Relaxed structures: Cmc21 Gd3GaO6(110) on P-3m1 BaMg2P2(10-11)

2 cells of Gd3GaO6(110) on 2 of BaMg2P2(10-11), with [1-1-2] along [1-210]; the film is strained by −1.9% and −3.5% in the plane and +3.0% along its normal. The learned potential PET-MAD placed the film on the substrate, for up to three pairs of terminations. DFT then relaxed up to 6 Å on each side of the interface, with the rest of the substrate held and the rest of the film rigid, and the same atoms of each slab alone.

The interface (14 Ba, 12 Ga, 36 Gd, 28 Mg, 72 O and 28 P atoms), relaxed in r2SCAN+rVV10:
190
Lattice="-8.7 0 0 -2.175 -8.4632 0 0 0 57.6" pbc="T T F"
Mg -6.524 -5.278 6.885
Mg -2.175 -5.278 6.885
P -8.698 -4.054 7.279
P -4.348 -4.054 7.279
Ba -6.522 -1.567 7.388
Ba -2.172 -1.567 7.388
P -6.525 -7.644 7.728
P -2.175 -7.644 7.728
Mg -8.699 -6.472 8.552
Mg -4.349 -6.472 8.552
Mg -8.7 -3.612 9.866
Mg -4.35 -3.612 9.866
P -6.526 -2.364 10.62
P -2.175 -2.364 10.62
Ba -6.525 -8.392 10.872
Ba -2.175 -8.392 10.872
P -8.701 -5.937 11.085
P -4.351 -5.937 11.085
Mg -6.525 -4.705 11.829
Mg -2.175 -4.705 11.829
Mg -6.525 -1.924 13.252
Mg -2.175 -1.924 13.252
P -8.7 -0.685 14.038
P -4.35 -0.685 14.038
Ba -8.7 -6.708 14.227
Ba -4.35 -6.708 14.227
P -6.525 -4.267 14.416
P -2.175 -4.267 14.416
Mg -8.7 -3.028 15.203
Mg -4.35 -3.028 15.203
Mg -8.7 -0.247 16.625
Mg -4.35 -0.247 16.625
P -8.7 -7.472 17.412
P -4.35 -7.472 17.412
Ba -6.525 -5.031 17.601
Ba -2.175 -5.031 17.601
P -8.7 -2.59 17.79
P -4.35 -2.59 17.79
Mg -6.525 -1.351 18.576
Mg -2.175 -1.351 18.576
Mg -8.7 -7.033 19.998
Mg -4.35 -7.033 19.998
P -6.525 -5.795 20.785
P -2.175 -5.795 20.785
Ba -8.7 -3.354 20.974
Ba -4.35 -3.354 20.974
P -6.525 -0.913 21.163
P -2.175 -0.913 21.163
Mg -6.525 -8.138 21.95
Mg -2.175 -8.138 21.95
Mg -6.525 -5.356 23.372
Mg -2.175 -5.356 23.372
P -8.686 -4.138 24.104
P -4.372 -4.107 24.169
Ba -2.193 -1.69 24.34
Ba -6.515 -1.66 24.364
P -6.5 -7.727 24.55
P -2.208 -7.694 24.566
Mg -8.664 -6.519 25.279
Mg -4.4 -6.42 25.333
Mg -8.671 -3.678 26.624
Mg -4.381 -3.59 26.78
P -2.121 -2.479 27.458
P -6.596 -2.389 27.606
Ba -2.291 -8.443 27.661
P -8.672 -6.175 27.793
P -4.419 -5.864 27.973
Ba -4.226 -0.072 27.99
Mg -1.982 -4.798 28.437
Mg -6.866 -4.762 28.823
O -1.708 -5.182 30.406
O -4.693 -1.136 30.433
Gd -6.757 -1.876 30.548
O -7.579 -3.946 30.572
O -4.381 -8.138 30.735
Gd -3.736 -6.097 30.696
Ga -9.335 -3.917 31.215
Ga -6.098 -8.214 31.377
O -6.944 -6.626 31.482
O -1.48 -2.388 31.578
Gd -9.176 -6.856 32.024
O -7.667 -0.521 31.969
Gd -3.676 -2.674 32.059
O -4.449 -4.768 32.194
O -2.632 -6.793 32.548
O -5.928 -2.584 32.476
Gd -6.631 -4.686 32.8
Gd -1.161 -0.446 32.753
O -8.971 -4.749 32.889
O -3.557 -0.595 33.011
O -8.33 -7.589 34.035
O -2.871 -3.369 34.079
Gd -3.558 -5.658 34.226
Gd -6.798 -1.419 34.163
O -5.776 -5.832 34.517
O -8.993 -1.575 34.492
O -3.937 -7.816 34.806
O -7.187 -3.576 34.788
Gd -9.38 -3.699 34.906
Gd -6.112 -7.95 34.968
O -1.587 -5.758 35.535
O -4.878 -1.547 35.542
Ga -9.027 -7.06 35.681
Ga -3.592 -2.822 35.695
O -4.127 -4.481 36.324
O -7.39 -0.249 36.324
Gd -6.329 -4.737 36.467
Gd -0.892 -0.506 36.467
O -7.494 -6.866 36.734
O -2.056 -2.635 36.734
O -8.662 -4.388 37.422
O -3.224 -0.156 37.422
Gd -2.286 -5.005 37.683
Gd -5.549 -0.773 37.683
O -3.093 -7.078 37.825
O -6.356 -2.846 37.825
Ga -4.833 -7.187 38.478
Ga -8.095 -2.955 38.478
O -5.766 -5.633 38.631
O -9.029 -1.402 38.631
Gd -7.963 -6.029 39.217
Gd -2.525 -1.798 39.217
O -8.644 -8.105 39.353
O -3.207 -3.873 39.353
O -10.086 -5.797 39.655
O -4.648 -1.565 39.655
Gd -2.106 -7.907 39.95
Gd -5.368 -3.676 39.95
O -4.467 -8.035 40.096
O -7.73 -3.804 40.096
O -7.09 -6.702 41.232
O -1.653 -2.47 41.232
Gd -2.344 -4.727 41.371
Gd -5.606 -0.495 41.371
O -4.565 -4.886 41.665
O -7.828 -0.654 41.665
O -2.703 -6.865 41.965
O -5.965 -2.634 41.965
Gd -4.893 -6.98 42.102
Gd -8.156 -2.748 42.102
O -9.045 -4.777 42.696
O -3.608 -0.545 42.696
Ga -7.816 -6.118 42.849
Ga -2.378 -1.886 42.849
O -8.357 -7.773 43.497
O -2.92 -3.541 43.497
Gd -10.559 -8.029 43.64
Gd -5.122 -3.798 43.64
O -6.287 -5.927 43.907
O -0.849 -1.695 43.907
O -4.192 -7.68 44.596
O -7.454 -3.448 44.596
Gd -6.516 -8.297 44.856
Gd -1.079 -4.066 44.856
O -1.886 -6.138 44.998
O -5.149 -1.907 44.998
Ga -3.626 -6.247 45.651
Ga -6.888 -2.015 45.651
O -4.565 -4.691 45.771
O -7.828 -0.459 45.771
Gd -6.754 -5.086 46.4
Gd -1.317 -0.854 46.4
O -7.42 -7.162 46.469
O -1.983 -2.93 46.469
O -8.884 -4.882 46.832
O -3.446 -0.65 46.832
Gd -9.573 -6.978 47.039
Gd -4.135 -2.747 47.039
O -3.21 -7.12 47.221
O -6.473 -2.889 47.221
O -5.866 -5.813 48.347
O -0.429 -1.582 48.347
Gd -6.514 -8.022 48.562
Gd -1.076 -3.79 48.562
O -8.751 -8.187 48.68
O -3.313 -3.955 48.68
Gd -3.784 -6.108 49.146
Gd -7.047 -1.877 49.146
O -1.555 -5.926 49.254
O -4.817 -1.695 49.254
O -4.466 -8.12 49.756
O -7.729 -3.888 49.756
Ga -6.532 -5.213 50.063
Ga -1.095 -0.981 50.063
Gd -9.248 -7.239 50.537
Gd -3.811 -3.007 50.537
O -7.193 -6.835 50.584
O -1.755 -2.603 50.584
O -4.884 -4.849 50.822
O -8.147 -0.617 50.822

The strained slab of Cmc21 Gd3GaO6(110) alone (12 Ga, 36 Gd and 72 O atoms), relaxed in r2SCAN+rVV10:
120
Lattice="-8.7 0 0 -2.175 -8.4632 0 0 0 33.6" pbc="T T F"
O -10.1 -5.526 6.543
O -4.663 -1.294 6.543
O -4.329 -8.064 6.78
Gd -3.485 -6.112 6.803
O -7.592 -3.832 6.78
Gd -6.748 -1.88 6.803
Ga -6.066 -8.263 7.313
Ga -9.329 -4.031 7.313
O -6.994 -6.739 7.613
O -1.557 -2.507 7.613
Gd -9.141 -6.914 8.239
O -4.422 -4.815 8.197
Gd -3.703 -2.683 8.239
O -7.684 -0.584 8.197
O -2.665 -6.842 8.664
O -5.928 -2.611 8.664
Gd -6.633 -4.737 8.858
Gd -1.195 -0.505 8.858
O -8.966 -4.801 9.05
O -3.529 -0.57 9.05
O -8.327 -7.668 10.225
O -2.89 -3.436 10.225
Gd -3.583 -5.711 10.35
Gd -6.846 -1.479 10.35
O -5.786 -5.875 10.614
O -9.048 -1.644 10.614
O -3.936 -7.87 10.928
O -7.199 -3.638 10.928
Gd -6.124 -8.005 11.046
Gd -9.386 -3.774 11.046
O -1.615 -5.828 11.667
O -4.878 -1.597 11.667
Ga -9.046 -7.115 11.841
Ga -3.608 -2.884 11.841
O -4.144 -4.546 12.459
O -7.407 -0.315 12.459
Gd -6.346 -4.803 12.602
Gd -0.909 -0.571 12.602
O -7.511 -6.932 12.87
O -2.073 -2.7 12.87
O -8.679 -4.453 13.558
O -3.241 -0.222 13.558
Gd -2.303 -5.071 13.818
Gd -5.566 -0.839 13.818
O -3.11 -7.144 13.96
O -6.373 -2.912 13.96
Ga -4.85 -7.252 14.613
Ga -8.112 -3.02 14.613
O -5.783 -5.699 14.767
O -9.046 -1.467 14.767
Gd -7.98 -6.095 15.352
Gd -2.542 -1.863 15.352
O -8.661 -8.171 15.489
O -3.224 -3.939 15.489
O -10.103 -5.862 15.791
O -4.665 -1.631 15.791
Gd -2.123 -7.973 16.085
Gd -5.385 -3.741 16.085
O -4.484 -8.1 16.232
O -7.747 -3.869 16.232
O -7.107 -6.767 17.367
O -1.67 -2.536 17.367
Gd -2.36 -4.792 17.506
Gd -5.623 -0.561 17.506
O -4.582 -4.951 17.801
O -7.845 -0.72 17.801
O -2.72 -6.931 18.1
O -5.982 -2.699 18.1
Gd -4.91 -7.045 18.238
Gd -8.173 -2.814 18.238
O -9.062 -4.842 18.831
O -3.625 -0.611 18.831
Ga -7.833 -6.183 18.985
Ga -2.395 -1.951 18.985
O -8.374 -7.838 19.633
O -2.937 -3.607 19.633
Gd -10.576 -8.095 19.775
Gd -5.139 -3.863 19.775
O -6.303 -5.992 20.043
O -0.866 -1.76 20.043
O -4.209 -7.745 20.731
O -7.471 -3.514 20.731
Gd -6.533 -8.363 20.992
Gd -1.096 -4.131 20.992
O -1.903 -6.204 21.134
O -5.165 -1.972 21.134
Ga -3.643 -6.312 21.787
Ga -6.905 -2.081 21.787
O -4.582 -4.756 21.906
O -7.845 -0.524 21.906
Gd -6.771 -5.151 22.535
Gd -1.334 -0.92 22.535
O -7.437 -7.227 22.605
O -2 -2.996 22.605
O -8.901 -4.947 22.967
O -3.463 -0.715 22.967
Gd -9.589 -7.044 23.175
Gd -4.152 -2.812 23.175
O -3.227 -7.186 23.356
O -6.49 -2.954 23.356
O -5.883 -5.879 24.483
O -0.446 -1.647 24.483
Gd -6.531 -8.087 24.697
Gd -1.093 -3.856 24.697
O -8.767 -8.252 24.816
O -3.33 -4.02 24.816
Gd -3.801 -6.173 25.281
Gd -7.064 -1.942 25.281
O -1.572 -5.992 25.39
O -4.834 -1.76 25.39
O -4.483 -8.185 25.892
O -7.745 -3.954 25.892
Ga -6.549 -5.278 26.198
Ga -1.111 -1.047 26.198
Gd -9.265 -7.304 26.672
O -7.21 -6.9 26.72
Gd -3.828 -3.072 26.672
O -1.772 -2.668 26.72
O -4.901 -4.914 26.958
O -8.164 -0.682 26.958
